Relaxed surfaces of GaAl3Sb4 (P-43m)

Miller indices refer to the conventional cell with roughly a = 6.2 Å. A slab's termination, or an adsorbate's site, needn't be the most stable one. Unless it was free, the lattice is the bulk crystal's, which may come from another functional.

A (110) slab (9 Al, 3 Ga and 12 Sb atoms), relaxed in r2SCAN+rVV10 with the first 8 atoms held:
24
Lattice="6.1459 0 0 0 8.6916 0 0 0 25.1497" pbc="T T F"
Ga 0 0 11.486
Sb 4.613 2.168 11.486
Al 0 4.346 11.486
Sb 4.613 6.524 11.486
Sb 1.533 0 13.654
Al 3.073 2.173 13.659
Sb 1.533 4.346 13.664
Al 3.073 6.519 13.659
Sb 4.432 2.186 6.885
Sb 4.432 6.506 6.885
Al 5.69 0 7.673
Ga 5.71 4.346 7.673
Al 3.136 2.168 9.236
Al 3.136 6.524 9.236
Sb 1.579 0 9.338
Sb 1.588 4.346 9.341
Sb 4.658 2.177 15.815
Sb 4.658 6.515 15.815
Al 0.067 0 15.913
Ga 0.056 4.346 15.897
Al 2.626 2.182 17.488
Al 2.626 6.51 17.488
Sb 1.359 0 18.262
Sb 1.321 4.346 18.256

A (100) slab (18 Al, 6 Ga and 24 Sb atoms), relaxed in r2SCAN+rVV10:
48
Lattice="6.1459 0 0 0 12.2918 0 0 0 32.7178" pbc="T T F"
Ga 0.595 1.724 7.353
Sb 4.79 7.45 8.463
Sb 1.273 10.932 8.498
Sb 2.034 4.011 8.617
Sb 4.132 1.944 8.674
Al 3.054 9.208 9.089
Al 3.211 5.994 10.135
Al 6.134 9.136 10.131
Al 2.942 0.008 10.176
Al 0.033 2.987 10.238
Sb 1.574 7.558 11.656
Sb 4.565 10.702 11.676
Sb 4.702 4.562 11.8
Sb 1.455 1.421 11.851
Al 3.064 9.127 13.233
Al 3.086 2.996 13.26
Ga 0.048 6.096 13.315
Ga 6.094 12.172 13.331
Sb 4.574 1.438 14.83
Sb 1.581 4.548 14.823
Sb 4.631 7.629 14.806
Sb 1.506 10.631 14.813
Al 0.01 2.987 16.32
Al 3.129 6.062 16.362
Al 6.136 9.133 16.398
Al 3.017 12.208 16.356
Sb 1.515 1.483 17.911
Sb 4.64 4.485 17.905
Sb 1.572 7.584 17.888
Sb 4.565 10.694 17.895
Ga 0.052 6.026 19.386
Ga 6.098 12.242 19.403
Al 3.082 2.981 19.484
Al 3.06 9.142 19.457
Sb 4.691 7.566 20.867
Sb 1.444 10.708 20.918
Sb 1.58 4.556 21.042
Sb 4.572 1.412 21.062
Al 3.204 6.154 22.542
Al 6.113 9.133 22.48
Al 0.012 2.99 22.587
Al 2.935 12.14 22.583
Al 3.092 3.062 23.629
Sb 2.014 8.09 24.044
Sb 4.112 10.157 24.101
Sb 4.873 4.786 24.22
Sb 1.356 1.305 24.255
Ga 5.551 7.87 25.365

A (311) slab (18 Al, 6 Ga and 24 Sb atoms), relaxed in r2SCAN+rVV10 with the first 16 atoms held:
48
Lattice="8.6916 0 0 4.3458 14.4135 0 0 0 24.0119" pbc="T T F"
Al 2.173 5.896 10.846
Al 6.519 5.896 10.846
Al 4.346 13.103 10.846
Ga 8.692 13.103 10.846
Sb 4.346 1.304 11.308
Sb 8.692 1.313 11.304
Sb 6.514 8.519 11.313
Sb 10.87 8.519 11.313
Al 2.173 1.965 12.699
Al 6.519 1.965 12.699
Ga 4.346 9.172 12.699
Al 8.692 9.172 12.699
Sb 2.168 4.588 13.166
Sb 6.524 4.588 13.166
Sb 4.346 11.787 13.161
Sb 8.692 11.796 13.157
Sb 6.569 2.211 7.325
Sb 8.719 9.411 7.339
Sb 2.139 2.241 7.359
Sb 4.318 9.407 7.362
Ga 5.294 7.095 7.908
Al 7.826 7.073 7.937
Al 7.408 14.304 7.877
Al 9.996 14.279 7.886
Ga 8.679 2.493 8.878
Al 4.374 2.581 8.851
Al 10.856 9.719 8.891
Al 6.526 9.803 8.853
Sb 8.709 5.143 9.503
Sb 4.331 5.201 9.5
Sb 6.504 12.412 9.494
Sb 10.879 12.371 9.493
Ga 8.73 4.982 14.614
Al 4.295 5.177 14.645
Al 6.565 12.217 14.627
Al 10.809 12.375 14.642
Sb 2.167 0.465 14.966
Sb 8.697 7.642 14.962
Sb 6.515 0.707 15.117
Sb 4.346 7.912 15.109
Ga 4.216 1.774 15.918
Al 8.818 1.776 15.947
Al 6.657 8.963 15.92
Al 10.731 8.987 15.906
Sb 3.64 4.035 17.044
Sb 10.158 11.259 17.05
Sb 9.405 4.06 17.07
Sb 7.226 11.231 17.075

A (331) slab (24 Al, 8 Ga and 32 Sb atoms), relaxed in r2SCAN+rVV10 with the first 32 atoms held:
64
Lattice="8.6916 0 0 4.3458 18.943 0 0 0 24.5082" pbc="T T F"
Sb 2.178 3.493 9.967
Sb 6.514 3.493 9.967
Sb 4.346 12.956 9.97
Sb 8.692 12.959 9.96
Ga 4.346 4.985 10.318
Al 8.692 4.985 10.318
Al 6.519 14.456 10.318
Al 10.865 14.456 10.318
Sb 2.178 9.475 11.377
Sb 6.514 9.475 11.377
Sb 4.346 18.938 11.38
Sb 8.692 18.941 11.37
Al 2.173 1.495 11.728
Al 6.519 1.495 11.728
Ga 4.346 10.967 11.728
Al 8.692 10.967 11.728
Sb 4.346 5.98 12.78
Sb 8.692 5.977 12.79
Sb 6.514 15.457 12.787
Sb 10.87 15.457 12.787
Al 2.173 7.477 13.138
Al 6.519 7.477 13.138
Ga 4.346 16.949 13.138
Al 8.692 16.949 13.138
Sb 2.168 2.496 14.197
Sb 6.524 2.496 14.197
Sb 4.346 11.962 14.19
Sb 8.692 11.959 14.2
Al 4.346 3.988 14.548
Ga 8.692 3.988 14.548
Al 6.519 13.459 14.548
Al 10.865 13.459 14.548
Sb 4.346 0.667 6.946
Sb 8.692 0.703 6.943
Sb 6.52 10.277 6.873
Sb 10.863 10.277 6.873
Al 4.346 11.336 7.894
Ga 8.692 11.319 7.91
Al 2.181 1.759 7.961
Al 6.511 1.759 7.961
Sb 4.346 6.73 8.315
Sb 6.518 16.216 8.347
Sb 10.865 16.216 8.347
Al 2.365 8.435 8.839
Al 6.327 8.435 8.839
Sb 8.692 7.2 8.919
Ga 8.692 17.749 8.905
Al 4.346 17.775 8.898
Al 4.346 9.602 15.38
Al 2.182 0.272 15.495
Al 6.51 0.272 15.495
Sb 1.974 8.565 15.628
Sb 6.718 8.565 15.628
Sb 4.346 17.821 15.775
Sb 8.692 17.785 15.785
Al 2.191 6.142 16.646
Al 6.501 6.142 16.646
Ga 8.692 10.438 16.594
Al 4.346 15.385 16.812
Ga 8.692 15.353 16.864
Sb 4.346 4.701 17.144
Sb 8.692 4.716 17.122
Sb 6.515 13.992 17.232
Sb 10.868 13.992 17.232

A (310) slab (36 Al, 12 Ga and 48 Sb atoms), relaxed in r2SCAN+rVV10:
96
Lattice="12.2918 0 0 0 19.4351 0 0 0 25.9503" pbc="T T F"
Sb 2.082 17.857 7.144
Sb 2.081 8.123 7.153
Sb 10.648 6.046 7.833
Sb 4.189 6.224 7.822
Sb 10.644 15.717 7.848
Sb 4.171 15.931 7.808
Al 11.57 3.653 8.18
Ga 11.536 13.326 8.201
Al 2.716 0.476 8.615
Al 2.709 10.195 8.615
Al 9.762 1.926 8.801
Sb 7.422 3.063 8.79
Al 9.781 11.631 8.839
Sb 7.46 12.789 8.774
Ga 0.188 7.564 9.009
Al 0.165 17.299 8.999
Sb 1.651 2.868 9.077
Sb 1.654 12.597 9.055
Ga 5.678 7.545 9.485
Al 5.656 17.273 9.485
Al 9.202 4.849 9.792
Al 9.186 14.593 9.823
Al 3.149 4.948 9.989
Sb 10.952 9.591 10.047
Al 3.145 14.678 9.988
Sb 10.93 19.324 10.038
Sb 4.735 0.156 10.24
Sb 4.725 9.843 10.245
Ga 6.334 2.163 11.006
Sb 7.716 6.789 10.967
Al 6.332 11.859 10.98
Sb 7.7 16.519 10.983
Ga 0.109 1.872 11.095
Sb 1.568 6.76 11.127
Al 0.113 11.613 11.078
Sb 1.551 16.483 11.123
Sb 10.769 3.878 11.849
Sb 10.763 13.613 11.864
Sb 4.627 3.955 11.986
Al 9.296 8.727 11.959
Sb 4.632 13.671 11.976
Al 9.297 18.444 11.966
Al 3.123 8.718 12.11
Al 3.131 18.434 12.091
Sb 7.762 0.982 12.889
Sb 7.771 10.702 12.89
Al 0.001 5.76 12.989
Al 6.147 5.901 12.962
Ga 12.289 15.488 12.986
Ga 6.143 15.608 12.964
Sb 1.625 0.959 13.061
Sb 1.616 10.679 13.062
Al 9.268 2.943 13.84
Al 9.277 12.662 13.86
Al 3.151 2.934 13.991
Sb 10.772 7.706 13.964
Al 3.151 12.653 13.984
Sb 10.778 17.425 13.974
Sb 4.623 7.783 14.102
Sb 4.617 17.483 14.086
Sb 7.713 4.901 14.823
Sb 7.697 14.613 14.827
Al 6.259 0.048 14.872
Ga 0.188 9.498 14.944
Ga 6.255 9.789 14.856
Sb 1.57 4.872 14.983
Sb 1.554 14.577 14.968
Al 0.186 19.237 14.971
Sb 10.871 1.818 15.705
Sb 10.881 11.505 15.711
Sb 4.806 2.07 15.904
Sb 4.784 11.772 15.912
Al 9.295 6.713 15.961
Al 9.291 16.418 15.962
Al 3.04 16.503 16.127
Al 3.056 6.812 16.159
Ga 11.824 4.116 16.465
Al 11.802 13.823 16.465
Ga 6.334 4.097 16.942
Sb 7.797 8.793 16.873
Sb 7.8 18.5 16.896
Al 6.311 13.797 16.951
Al 3.635 0.03 17.111
Al 3.616 9.735 17.15
Sb 1.276 8.598 17.161
Sb 1.314 18.307 17.176
Al 8.855 1.466 17.336
Al 8.862 11.185 17.335
Ga 5.39 17.77 17.749
Al 5.424 8.008 17.77
Sb 10.335 5.437 18.129
Sb 4.502 5.615 18.117
Sb 10.317 15.165 18.143
Sb 4.499 15.379 18.102
Sb 8.227 3.538 18.797
Sb 8.228 13.239 18.806
